Relaxed structures from a DFT study of Ge on P's site at the coherent twin boundary on (111) in GaP (F-43m); a rotation twin

They can include metastable forms, forms that only their symmetry keeps from distorting, and reference structures, such as a clean host or a free molecule. Many lattices were held, and may come from another functional. Learned potentials proposed many of the starting structures, and made any amorphous part.

A periodic cell with the fault and a point defect at one site (144 Ga, 1 Ge and 143 P atoms, charge -1), relaxed in r2SCAN:
288
Lattice="11.5961 -6.695 0 0 13.3901 0 0 0 37.8991" pbc="T T T"
P 5.797 -3.341 2.349
P 5.807 3.354 2.349
P 0.004 6.693 2.349
P 9.667 -3.344 2.351
P 0.004 0.004 2.353
P 3.87 0.004 2.351
P 7.735 0.004 2.356
P 1.938 3.351 2.351
P 9.668 3.351 2.351
P 3.869 6.699 2.356
P 7.734 6.7 2.351
P 1.936 10.045 2.351
Ga 7.729 -4.456 3.139
Ga 1.938 -1.113 3.147
Ga 0.004 2.237 3.147
Ga 3.875 2.239 3.139
Ga 9.666 5.582 3.147
Ga 0.004 8.924 3.139
Ga 5.801 -1.111 3.151
Ga 9.667 -1.114 3.15
Ga 7.737 2.236 3.15
Ga 1.937 5.581 3.15
Ga 5.804 5.584 3.15
Ga 3.868 8.931 3.151
P 7.727 -4.454 5.495
P 1.937 -1.111 5.505
P 5.8 -1.11 5.512
P 9.669 -1.114 5.512
P 0.005 2.235 5.505
P 3.88 2.242 5.495
P 7.739 2.238 5.512
P 1.938 5.581 5.512
P 5.806 5.585 5.512
P 9.67 5.585 5.505
P 0.005 8.921 5.495
P 3.868 8.933 5.512
Ga 9.657 -5.567 6.292
Ga 3.865 -2.224 6.31
Ga 7.733 -2.228 6.304
Ga 1.951 1.128 6.292
Ga 5.805 1.123 6.304
Ga 9.671 1.118 6.304
Ga 0.005 4.462 6.31
Ga 3.873 4.467 6.304
Ga 7.742 4.471 6.31
Ga 1.936 7.813 6.304
Ga 5.802 7.818 6.304
Ga 0.005 11.149 6.292
P 9.666 -5.573 8.636
P 1.94 1.121 8.635
P 0.004 11.159 8.635
P 3.864 -2.225 8.671
P 7.734 -2.229 8.665
P 5.802 1.121 8.665
P 9.669 1.12 8.665
P 0.005 4.461 8.671
P 3.871 4.466 8.665
P 7.741 4.471 8.671
P 1.936 7.815 8.665
P 5.803 7.816 8.664
Ga 9.664 -3.356 9.467
Ga 5.798 -3.341 9.462
Ga 0.005 0.004 9.453
Ga 3.861 0.013 9.467
Ga 7.736 0.004 9.459
Ga 1.941 3.339 9.467
Ga 5.807 3.354 9.462
Ga 9.681 3.355 9.467
Ga 0.005 6.694 9.463
Ga 3.87 6.699 9.459
Ga 7.745 6.709 9.467
Ga 1.925 10.05 9.467
P 5.795 -3.342 11.839
P 9.644 -3.334 11.844
Ge 0.003 0.002 11.836
P 3.889 0.016 11.843
P 7.733 0.002 11.835
P 9.668 3.324 11.844
P 1.958 3.362 11.843
P 5.807 3.353 11.839
P 0.002 6.692 11.84
P 3.868 6.697 11.836
P 7.712 6.712 11.843
P 1.935 10.019 11.843
Ga 9.664 -5.576 12.628
Ga 3.856 -2.223 12.612
Ga 7.726 -2.221 12.62
Ga 1.938 1.119 12.628
Ga 5.812 1.119 12.62
Ga 9.661 1.107 12.62
Ga 0.003 4.452 12.611
Ga 3.875 4.474 12.62
Ga 7.745 4.473 12.611
Ga 1.94 7.802 12.62
Ga 5.789 7.814 12.62
Ga 0.003 11.158 12.628
P 9.644 -5.568 15.007
P 3.862 -2.229 14.987
P 7.727 -2.232 14.994
P 1.953 1.128 15.007
P 5.8 1.12 14.994
P 9.666 1.113 14.993
P 0 4.459 14.987
P 3.87 4.463 14.994
P 7.735 4.466 14.987
P 1.93 7.808 14.994
P 5.798 7.815 14.994
P 0.001 11.136 15.008
Ga 7.727 -4.461 15.794
Ga 1.925 -1.111 15.769
Ga 5.795 -1.114 15.771
Ga 9.664 -1.119 15.771
Ga 0 2.223 15.768
Ga 3.869 2.234 15.794
Ga 7.734 2.234 15.772
Ga 1.933 5.575 15.771
Ga 5.802 5.581 15.771
Ga 9.671 5.584 15.769
Ga 0 8.922 15.793
Ga 3.862 8.928 15.772
P 11.593 -4.466 18.147
P 5.793 -1.117 18.147
P 9.661 -1.12 18.147
P 7.73 2.231 18.148
P 1.93 5.574 18.147
P 5.798 5.578 18.147
P 9.661 5.577 18.147
P 3.861 8.926 18.147
P 1.93 12.272 18.147
P 3.87 2.234 18.164
P 11.593 2.221 18.164
P 7.721 8.929 18.164
Ga 9.661 -3.351 18.934
Ga 3.861 -0.002 18.934
Ga 7.728 -0.002 18.929
Ga 11.594 -0.009 18.939
Ga 1.929 3.344 18.934
Ga 5.801 3.349 18.939
Ga 9.662 3.346 18.934
Ga 3.863 6.693 18.928
Ga 7.73 6.693 18.934
Ga 11.593 6.693 18.931
Ga 1.929 10.041 18.934
Ga 5.79 10.044 18.939
P 9.659 -3.351 21.307
P 3.86 -0.004 21.307
P 7.726 -0.003 21.303
P 11.591 -0.008 21.31
P 1.927 3.344 21.307
P 5.797 3.346 21.311
P 9.659 3.344 21.308
P 3.861 6.691 21.302
P 7.727 6.691 21.307
P 11.591 6.691 21.306
P 1.928 10.039 21.307
P 5.79 10.041 21.31
Ga 7.726 -2.235 22.09
Ga 11.591 -2.238 22.095
Ga 1.928 1.112 22.091
Ga 5.794 1.112 22.09
Ga 9.658 1.112 22.09
Ga 3.861 4.46 22.089
Ga 7.728 4.461 22.095
Ga 11.591 4.46 22.091
Ga 1.928 7.807 22.089
Ga 5.793 7.807 22.089
Ga 9.659 7.807 22.091
Ga 3.859 11.156 22.095
P 7.725 -2.235 24.461
P 11.591 -2.237 24.465
P 1.927 1.112 24.462
P 5.793 1.112 24.461
P 9.658 1.111 24.461
P 3.86 4.46 24.461
P 7.726 4.46 24.465
P 11.591 4.46 24.462
P 1.928 7.807 24.461
P 5.792 7.807 24.461
P 9.659 7.807 24.462
P 3.859 11.155 24.465
Ga 11.591 -4.468 25.249
Ga 5.793 -1.12 25.248
Ga 9.657 -1.12 25.248
Ga 3.86 2.228 25.246
Ga 7.726 2.227 25.248
Ga 11.591 2.227 25.247
Ga 1.928 5.575 25.248
Ga 5.792 5.576 25.248
Ga 9.659 5.575 25.249
Ga 3.86 8.922 25.248
Ga 7.725 8.923 25.247
Ga 1.927 12.27 25.249
P 11.591 -4.467 27.617
P 5.793 -1.119 27.616
P 9.658 -1.119 27.616
P 3.861 2.228 27.615
P 7.726 2.228 27.616
P 11.591 2.228 27.615
P 1.928 5.576 27.615
P 5.793 5.576 27.616
P 9.659 5.576 27.617
P 3.861 8.923 27.616
P 7.726 8.923 27.615
P 1.928 12.271 27.617
Ga 9.658 -3.351 28.409
Ga 3.861 -0.003 28.409
Ga 7.726 -0.004 28.409
Ga 11.591 -0.004 28.409
Ga 1.928 3.344 28.409
Ga 5.793 3.344 28.409
Ga 9.659 3.344 28.409
Ga 3.861 6.691 28.409
Ga 7.726 6.692 28.409
Ga 11.591 6.692 28.41
Ga 1.928 10.039 28.409
Ga 5.793 10.039 28.409
P 9.66 -3.35 30.787
P 3.862 -0.002 30.787
P 7.728 -0.002 30.787
P 11.593 -0.002 30.787
P 1.93 3.345 30.787
P 5.795 3.345 30.788
P 9.661 3.345 30.788
P 3.862 6.693 30.787
P 7.728 6.693 30.788
P 11.593 6.693 30.788
P 1.929 10.04 30.788
P 5.795 10.04 30.787
Ga 11.593 -4.465 31.579
Ga 5.795 -1.117 31.579
Ga 9.66 -1.118 31.579
Ga 3.862 2.23 31.58
Ga 7.728 2.23 31.579
Ga 11.593 2.23 31.58
Ga 1.93 5.577 31.579
Ga 5.795 5.578 31.579
Ga 9.66 5.577 31.579
Ga 3.862 8.925 31.579
Ga 7.728 8.925 31.58
Ga 1.93 12.272 31.579
P 7.729 -4.463 33.943
P 1.931 -1.116 33.942
P 5.797 -1.116 33.942
P 9.662 -1.116 33.942
P -0.001 2.231 33.942
P 3.865 2.232 33.943
P 7.73 2.231 33.942
P 1.932 5.579 33.942
P 5.797 5.579 33.942
P 9.663 5.579 33.942
P -0.001 8.926 33.943
P 3.864 8.926 33.942
Ga 9.662 -5.579 34.734
Ga 3.864 -2.231 34.732
Ga 7.73 -2.231 34.734
Ga 1.932 1.116 34.734
Ga 5.798 1.115 34.734
Ga 9.662 1.115 34.734
Ga -0.001 4.462 34.732
Ga 3.865 4.464 34.734
Ga 7.731 4.464 34.732
Ga 1.932 7.81 34.734
Ga 5.797 7.81 34.734
Ga -0.001 11.158 34.734
P 9.665 -5.577 37.097
P 3.865 -2.229 37.094
P 7.732 -2.229 37.097
P 1.934 1.118 37.097
P 5.801 1.118 37.098
P 9.665 1.117 37.098
P 0.002 4.463 37.094
P 3.868 4.466 37.098
P 7.734 4.466 37.094
P 1.934 7.812 37.097
P 5.799 7.813 37.097
P 0.002 11.16 37.097
Ga 5.797 -3.344 37.888
Ga 9.665 -3.345 37.89
Ga 0.002 0.002 37.891
Ga 3.868 0.002 37.89
Ga 7.733 0.002 37.893
Ga 1.935 3.35 37.89
Ga 9.665 3.349 37.89
Ga 5.803 3.351 37.888
Ga 0.002 6.694 37.888
Ga 3.867 6.697 37.893
Ga 7.732 6.697 37.89
Ga 1.935 10.044 37.89

A periodic cell with the fault and a point defect at one site (144 Ga, 1 Ge and 143 P atoms, charge -1), relaxed in r2SCAN:
288
Lattice="11.5961 -6.695 0 0 13.3901 0 0 0 37.8991" pbc="T T T"
P 9.654 -3.342 2.34
P 5.808 3.353 2.339
P 1.933 10.032 2.339
P 5.796 -3.346 2.355
P 0.001 0.001 2.352
P 3.865 0 2.351
P 7.729 0.002 2.355
P 1.933 3.346 2.352
P 9.666 3.349 2.355
P 0 6.692 2.355
P 3.866 6.692 2.355
P 7.733 6.697 2.355
Ga 7.73 -4.461 3.148
Ga 11.584 -4.456 3.138
Ga 9.661 -1.116 3.149
Ga 3.879 2.239 3.138
Ga 7.732 2.234 3.149
Ga 5.801 5.579 3.148
Ga 0.002 8.925 3.148
Ga 3.864 8.925 3.148
Ga 1.933 12.26 3.138
Ga 5.795 -1.114 3.153
Ga 1.933 5.575 3.153
Ga 9.667 5.581 3.153
P 7.733 -4.463 5.51
P 11.593 -4.461 5.484
P 5.795 -1.114 5.515
P 9.664 -1.118 5.51
P 3.869 2.234 5.484
P 7.729 2.232 5.51
P 1.933 5.575 5.514
P 5.798 5.577 5.51
P 9.667 5.582 5.514
P 0.002 8.928 5.51
P 3.864 8.928 5.51
P 1.933 12.27 5.484
Ga 9.672 -5.573 6.307
Ga 3.856 -2.227 6.307
Ga 7.729 -2.23 6.303
Ga 1.933 1.116 6.293
Ga 5.79 1.122 6.308
Ga 9.664 1.116 6.296
Ga 0 4.453 6.308
Ga 3.867 4.453 6.307
Ga 7.734 4.465 6.303
Ga 1.933 7.808 6.303
Ga 5.798 7.811 6.296
Ga 0.01 11.163 6.307
P 7.736 -2.234 8.668
P 11.595 -2.209 8.672
Ge 1.933 1.115 8.663
P 5.819 1.106 8.671
P 9.664 1.116 8.66
P 3.867 4.487 8.672
P 7.726 4.461 8.668
P 11.577 4.451 8.671
P 1.933 7.817 8.668
P 5.798 7.811 8.66
P 9.643 7.801 8.671
P 3.885 11.146 8.671
Ga 9.674 -3.353 9.449
Ga 7.742 0.001 9.449
Ga 11.59 0.01 9.449
Ga 5.788 3.342 9.449
Ga 9.658 3.338 9.448
Ga 3.872 6.705 9.448
Ga 7.719 6.696 9.448
Ga 5.804 10.033 9.449
Ga 1.933 10.055 9.449
Ga 3.868 -0.001 9.455
Ga 1.933 3.351 9.455
Ga 11.594 6.694 9.455
P 9.668 -3.35 11.838
P 5.8 -3.349 11.836
P 3.881 -0.009 11.849
P 7.733 -0.001 11.836
P 5.793 3.345 11.838
P 9.661 3.346 11.835
P 1.933 3.366 11.85
P -0.001 6.698 11.836
P 3.865 6.698 11.836
P 7.728 6.694 11.835
P 11.58 6.686 11.849
P 1.932 10.048 11.838
Ga 3.869 -2.229 12.629
Ga 7.735 -2.234 12.618
Ga 1.932 1.116 12.599
Ga 5.798 1.111 12.629
Ga 9.663 1.116 12.622
Ga 0.004 4.465 12.629
Ga 3.861 4.466 12.629
Ga 7.726 4.461 12.618
Ga 11.592 4.465 12.629
Ga 1.932 7.816 12.618
Ga 5.797 7.811 12.622
Ga 9.663 7.806 12.629
P 9.659 -5.577 15
P 7.73 -2.231 14.992
P 11.592 -2.229 15
P 1.932 1.116 14.982
P 5.802 1.119 15
P 9.663 1.116 14.995
P 3.869 4.466 15
P 7.731 4.464 14.992
P 1.932 7.81 14.992
P 5.798 7.811 14.995
P 0 11.154 15
P 3.865 11.154 15
Ga 7.729 -4.461 15.78
Ga 1.932 -1.112 15.774
Ga 5.797 -1.115 15.777
Ga 9.66 -1.115 15.781
Ga 0.003 2.23 15.774
Ga 3.862 2.23 15.774
Ga 7.733 2.233 15.781
Ga 1.933 5.578 15.777
Ga 5.8 5.58 15.78
Ga 9.663 5.579 15.777
Ga 0 8.924 15.78
Ga 3.864 8.924 15.78
P 1.932 -1.116 18.148
P 0 2.232 18.148
P 3.865 2.232 18.148
P 9.663 5.579 18.15
P 7.729 -4.462 18.152
P 5.798 -1.116 18.15
P 9.662 -1.115 18.153
P 7.732 2.233 18.153
P 1.932 5.579 18.15
P 5.799 5.58 18.152
P 0 8.925 18.152
P 3.865 8.925 18.152
Ga 5.797 -3.347 18.937
Ga 9.664 -3.348 18.934
Ga 0 0 18.933
Ga 3.864 0 18.934
Ga 7.729 0.001 18.936
Ga 1.932 3.347 18.934
Ga 5.797 3.347 18.934
Ga 9.664 3.348 18.936
Ga -0.001 6.694 18.937
Ga 3.865 6.694 18.936
Ga 7.731 6.696 18.936
Ga 1.932 10.043 18.934
P 5.797 -3.347 21.307
P 9.663 -3.348 21.305
P 0 0 21.305
P 3.865 0 21.305
P 7.73 0 21.307
P 1.932 3.347 21.305
P 5.797 3.347 21.306
P 9.663 3.348 21.307
P 0 6.695 21.307
P 3.865 6.695 21.307
P 7.731 6.695 21.307
P 1.932 10.043 21.305
Ga 9.663 -5.579 22.092
Ga 3.865 -2.231 22.092
Ga 7.731 -2.232 22.092
Ga 1.932 1.116 22.092
Ga 5.797 1.116 22.092
Ga 9.663 1.116 22.093
Ga 0 4.463 22.092
Ga 3.864 4.463 22.092
Ga 7.73 4.463 22.092
Ga 1.932 7.811 22.092
Ga 5.798 7.811 22.093
Ga 0 11.159 22.092
P 9.664 -5.579 24.461
P 3.865 -2.231 24.461
P 7.731 -2.232 24.461
P 1.932 1.116 24.461
P 5.797 1.116 24.461
P 9.663 1.116 24.461
P 0 4.463 24.461
P 3.865 4.463 24.461
P 7.73 4.463 24.461
P 1.932 7.811 24.461
P 5.798 7.811 24.461
P 0 11.159 24.461
Ga 7.731 -4.464 25.249
Ga 1.933 -1.116 25.249
Ga 5.798 -1.116 25.249
Ga 9.663 -1.116 25.249
Ga 0 2.232 25.249
Ga 3.865 2.232 25.249
Ga 7.73 2.231 25.249
Ga 1.932 5.579 25.249
Ga 5.798 5.579 25.249
Ga 9.663 5.579 25.249
Ga 0 8.927 25.249
Ga 3.865 8.927 25.249
P 7.731 -4.463 27.615
P 1.933 -1.116 27.615
P 5.798 -1.116 27.615
P 9.663 -1.116 27.615
P 0 2.232 27.615
P 3.865 2.232 27.615
P 7.73 2.232 27.615
P 1.933 5.579 27.615
P 5.798 5.579 27.615
P 9.663 5.579 27.615
P 0 8.927 27.615
P 3.865 8.927 27.615
Ga 5.798 -3.348 28.41
Ga 9.663 -3.347 28.41
Ga 0 0 28.41
Ga 3.865 0 28.409
Ga 7.731 0 28.409
Ga 1.932 3.347 28.409
Ga 5.798 3.348 28.411
Ga 9.663 3.347 28.409
Ga 0 6.695 28.41
Ga 3.865 6.695 28.409
Ga 7.73 6.695 28.409
Ga 1.932 10.043 28.41
P 5.798 -3.347 30.786
P 9.664 -3.347 30.787
P 0.001 0 30.786
P 3.865 0 30.786
P 7.731 0 30.786
P 1.933 3.347 30.786
P 5.798 3.348 30.787
P 9.664 3.348 30.786
P 0 6.695 30.786
P 3.866 6.695 30.786
P 7.731 6.695 30.786
P 1.933 10.043 30.787
Ga 7.731 -4.463 31.58
Ga 1.933 -1.116 31.58
Ga 5.798 -1.115 31.578
Ga 9.663 -1.115 31.58
Ga 0 2.232 31.58
Ga 3.865 2.232 31.58
Ga 7.732 2.232 31.58
Ga 1.933 5.579 31.578
Ga 5.799 5.58 31.58
Ga 9.664 5.58 31.578
Ga 0 8.927 31.58
Ga 3.866 8.927 31.58
P 7.73 -4.463 33.942
P 1.933 -1.116 33.942
P 5.797 -1.115 33.939
P 9.663 -1.115 33.942
P 0 2.231 33.942
P 3.865 2.232 33.942
P 7.731 2.232 33.942
P 1.933 5.578 33.939
P 5.799 5.579 33.942
P 9.665 5.58 33.939
P 0 8.926 33.942
P 3.866 8.926 33.942
Ga 9.663 -5.579 34.734
Ga 3.866 -2.232 34.734
Ga 7.729 -2.23 34.732
Ga 1.933 1.116 34.737
Ga 5.799 1.116 34.734
Ga 9.663 1.116 34.736
Ga 0 4.463 34.734
Ga 3.865 4.464 34.734
Ga 7.734 4.465 34.732
Ga 1.933 7.808 34.732
Ga 5.798 7.811 34.736
Ga 0 11.158 34.734
P 9.663 -5.578 37.095
P 3.865 -2.232 37.095
P 7.726 -2.229 37.093
P 1.933 1.116 37.098
P 5.799 1.116 37.095
P 9.664 1.116 37.099
P 0 4.463 37.095
P 3.866 4.463 37.095
P 7.736 4.466 37.092
P 1.933 7.805 37.093
P 5.798 7.811 37.099
P 0.001 11.158 37.095
Ga 5.797 -3.347 37.893
Ga 9.658 -3.344 37.883
Ga -0.001 0 37.892
Ga 3.867 0 37.892
Ga 7.73 0.001 37.893
Ga 1.933 3.349 37.892
Ga 9.665 3.348 37.893
Ga 5.804 3.351 37.883
Ga 0 6.693 37.893
Ga 3.866 6.693 37.893
Ga 7.732 6.696 37.893
Ga 1.933 10.036 37.883

A periodic cell with the fault and a point defect at one site (144 Ga, 1 Ge and 143 P atoms, charge -1), relaxed in r2SCAN:
288
Lattice="11.5961 -6.695 0 0 13.3901 0 0 0 37.8991" pbc="T T T"
P 5.797 -3.347 2.353
P 9.663 -3.347 2.353
P 0 0 2.354
P 3.865 0 2.354
P 7.73 0.001 2.353
P 1.933 3.348 2.354
P 5.798 3.348 2.353
P 9.664 3.348 2.353
P 0 6.694 2.353
P 3.866 6.694 2.352
P 7.732 6.696 2.353
P 1.933 10.042 2.353
Ga 7.73 -4.462 3.146
Ga 1.933 -1.116 3.147
Ga 5.798 -1.115 3.147
Ga 9.662 -1.115 3.146
Ga 0 2.232 3.147
Ga 3.865 2.232 3.147
Ga 7.732 2.233 3.146
Ga 1.933 5.579 3.147
Ga 5.8 5.58 3.145
Ga 9.663 5.579 3.147
Ga 0 8.925 3.146
Ga 3.865 8.925 3.145
P 7.728 -4.462 5.506
P 1.933 -1.115 5.508
P 5.798 -1.116 5.509
P 9.661 -1.115 5.506
P 0.001 2.231 5.508
P 3.865 2.232 5.508
P 7.733 2.233 5.506
P 1.933 5.579 5.509
P 5.801 5.58 5.506
P 9.664 5.58 5.509
P 0 8.924 5.507
P 3.865 8.924 5.506
Ga 9.661 -5.576 6.299
Ga 7.73 -2.231 6.304
Ga 11.593 -2.231 6.299
Ga 1.933 1.116 6.309
Ga 5.801 1.118 6.299
Ga 9.664 1.116 6.304
Ga 3.869 4.465 6.299
Ga 7.732 4.464 6.304
Ga 1.933 7.81 6.304
Ga 5.798 7.811 6.304
Ga 0.001 11.155 6.299
Ga 3.864 11.155 6.299
P 9.659 -5.577 8.656
P 7.731 -2.232 8.664
P 11.592 -2.229 8.656
P 1.933 1.116 8.665
P 5.803 1.118 8.656
P 9.664 1.115 8.664
P 3.87 4.466 8.656
P 7.731 4.463 8.664
P 1.933 7.811 8.664
P 5.798 7.811 8.664
P 0 11.153 8.656
P 3.866 11.153 8.656
Ga 5.798 -3.347 9.465
Ga 9.665 -3.348 9.466
Ga 3.875 -0.006 9.453
Ga 7.731 0 9.465
Ga 5.798 3.347 9.466
Ga 9.664 3.347 9.464
Ga 1.933 3.359 9.453
Ga 0 6.695 9.465
Ga 3.866 6.695 9.464
Ga 7.731 6.695 9.464
Ga 11.587 6.689 9.453
Ga 1.933 10.043 9.466
P 5.797 -3.347 11.838
P 9.667 -3.35 11.839
P 3.868 -0.003 11.811
P 7.729 0.001 11.837
P 5.794 3.345 11.839
P 9.665 3.348 11.837
P 1.932 3.351 11.811
P 0 6.694 11.838
P 3.866 6.693 11.837
P 7.732 6.695 11.837
P 11.593 6.693 11.811
P 1.932 10.046 11.839
Ga 9.672 -5.585 12.635
Ga 3.865 -2.222 12.636
Ga 7.733 -2.233 12.63
Ga 1.932 1.115 12.628
Ga 5.788 1.11 12.636
Ga 9.663 1.116 12.628
Ga 0.009 4.458 12.636
Ga 3.856 4.458 12.635
Ga 7.728 4.461 12.629
Ga 1.933 7.813 12.63
Ga 5.798 7.81 12.628
Ga -0.001 11.168 12.636
P 7.726 -2.23 14.994
P 11.576 -2.221 15
Ge 1.932 1.115 14.999
P 5.819 1.126 14.999
P 9.663 1.115 14.992
P 11.595 4.44 15
P 3.884 4.475 14.999
P 7.735 4.466 14.994
P 1.932 7.805 14.994
P 5.798 7.81 14.992
P 9.642 7.821 15
P 3.866 11.135 15
Ga 11.593 -4.463 15.78
Ga 5.788 -1.111 15.769
Ga 9.657 -1.108 15.773
Ga 3.867 2.232 15.78
Ga 7.741 2.232 15.773
Ga 11.591 2.222 15.773
Ga 1.932 5.567 15.768
Ga 5.803 5.587 15.773
Ga 9.672 5.584 15.769
Ga 3.869 8.917 15.773
Ga 7.72 8.927 15.773
Ga 1.933 12.271 15.781
P 7.729 -4.46 18.149
P 5.794 -1.115 18.144
P 9.659 -1.117 18.148
P 7.732 2.235 18.149
P 1.932 5.574 18.144
P 5.802 5.578 18.148
P 9.667 5.581 18.144
P 0.002 8.923 18.148
P 3.862 8.923 18.148
P 11.575 -4.452 18.162
P 3.885 2.243 18.161
P 1.932 12.25 18.162
Ga 9.659 -3.346 18.949
Ga 0.008 0.005 18.924
Ga 3.856 0.005 18.924
Ga 7.727 0.001 18.927
Ga 1.932 3.337 18.924
Ga 5.802 3.349 18.949
Ga 9.666 3.348 18.927
Ga -0.001 6.691 18.928
Ga 3.865 6.691 18.927
Ga 7.733 6.696 18.927
Ga 1.932 10.037 18.949
Ga 5.794 10.043 18.927
P 5.796 -3.347 21.303
P 9.655 -3.343 21.319
P -0.001 0 21.302
P 3.865 -0.001 21.302
P 7.728 0.001 21.303
P 1.932 3.347 21.302
P 9.665 3.349 21.303
P 5.805 3.351 21.319
P -0.001 6.692 21.303
P 3.865 6.692 21.303
P 7.732 6.696 21.303
P 1.932 10.033 21.319
Ga 9.664 -5.579 22.089
Ga 3.864 -2.231 22.089
Ga 7.724 -2.229 22.094
Ga 1.932 1.115 22.085
Ga 5.796 1.115 22.089
Ga 9.663 1.116 22.085
Ga 0 4.461 22.089
Ga 3.864 4.461 22.089
Ga 7.736 4.466 22.094
Ga 1.932 7.803 22.094
Ga 5.797 7.81 22.084
Ga 0 11.159 22.089
P 9.663 -5.58 24.462
P 3.865 -2.232 24.462
P 7.727 -2.23 24.466
P 1.932 1.115 24.46
P 5.797 1.115 24.462
P 9.663 1.115 24.458
P 0 4.463 24.462
P 3.865 4.463 24.462
P 7.733 4.465 24.466
P 1.932 7.807 24.466
P 5.797 7.811 24.458
P -0.001 11.159 24.462
Ga 1.932 -1.116 25.245
Ga 5.796 -1.115 25.25
Ga 9.662 -1.116 25.245
Ga 0 2.231 25.245
Ga 3.864 2.231 25.245
Ga 7.731 2.231 25.245
Ga 1.932 5.576 25.25
Ga 5.797 5.579 25.245
Ga 9.664 5.58 25.25
Ga -0.001 8.926 25.245
Ga 3.865 8.926 25.245
Ga 7.73 8.926 25.245
P 7.73 -4.464 27.615
P 1.932 -1.116 27.616
P 5.797 -1.116 27.618
P 9.663 -1.116 27.615
P 0 2.231 27.616
P 3.865 2.231 27.616
P 7.731 2.231 27.615
P 1.932 5.578 27.618
P 5.798 5.579 27.615
P 9.664 5.579 27.618
P -0.001 8.926 27.615
P 3.865 8.926 27.615
Ga 5.797 -3.348 28.407
Ga 9.663 -3.348 28.406
Ga 0 0 28.409
Ga 3.864 0 28.409
Ga 7.73 0 28.407
Ga 1.932 3.346 28.409
Ga 5.797 3.347 28.406
Ga 9.663 3.347 28.407
Ga -0.001 6.695 28.407
Ga 3.865 6.695 28.407
Ga 7.73 6.695 28.407
Ga 1.932 10.042 28.406
P 5.798 -3.348 30.788
P 9.663 -3.348 30.788
P 0 0 30.789
P 3.865 0 30.789
P 7.731 0 30.788
P 1.932 3.347 30.789
P 5.798 3.347 30.787
P 9.663 3.347 30.788
P 0 6.695 30.788
P 3.865 6.695 30.788
P 7.73 6.695 30.788
P 1.932 10.043 30.787
Ga 7.731 -4.463 31.578
Ga 1.933 -1.116 31.579
Ga 5.798 -1.116 31.578
Ga 9.663 -1.116 31.578
Ga 0 2.232 31.579
Ga 3.865 2.232 31.578
Ga 7.731 2.232 31.578
Ga 1.933 5.579 31.578
Ga 5.798 5.579 31.578
Ga 9.663 5.579 31.578
Ga 0 8.927 31.578
Ga 3.865 8.927 31.578
P 7.73 -4.463 33.943
P 1.932 -1.116 33.944
P 5.798 -1.116 33.943
P 9.663 -1.116 33.943
P 0 2.232 33.944
P 3.865 2.232 33.944
P 7.73 2.232 33.943
P 1.932 5.579 33.943
P 5.798 5.579 33.943
P 9.663 5.579 33.943
P 0 8.927 33.943
P 3.865 8.927 33.943
Ga 9.663 -5.579 34.733
Ga 3.865 -2.231 34.733
Ga 7.731 -2.231 34.733
Ga 1.933 1.116 34.733
Ga 5.798 1.116 34.733
Ga 9.663 1.116 34.733
Ga 0 4.463 34.733
Ga 3.865 4.464 34.733
Ga 7.731 4.464 34.733
Ga 1.933 7.811 34.733
Ga 5.798 7.811 34.733
Ga 0 11.158 34.733
P 9.663 -5.579 37.098
P 3.865 -2.231 37.098
P 7.73 -2.232 37.098
P 1.933 1.116 37.098
P 5.798 1.116 37.098
P 9.663 1.116 37.098
P 0 4.463 37.098
P 3.865 4.463 37.098
P 7.731 4.464 37.098
P 1.933 7.811 37.098
P 5.798 7.811 37.098
P 0 11.159 37.098
Ga 5.798 -3.347 37.889
Ga 9.663 -3.347 37.89
Ga 0 0 37.89
Ga 3.865 0 37.89
Ga 7.73 0 37.889
Ga 1.933 3.348 37.89
Ga 5.798 3.348 37.89
Ga 9.664 3.348 37.889
Ga 0 6.695 37.889
Ga 3.865 6.695 37.889
Ga 7.731 6.695 37.889
Ga 1.933 10.043 37.89
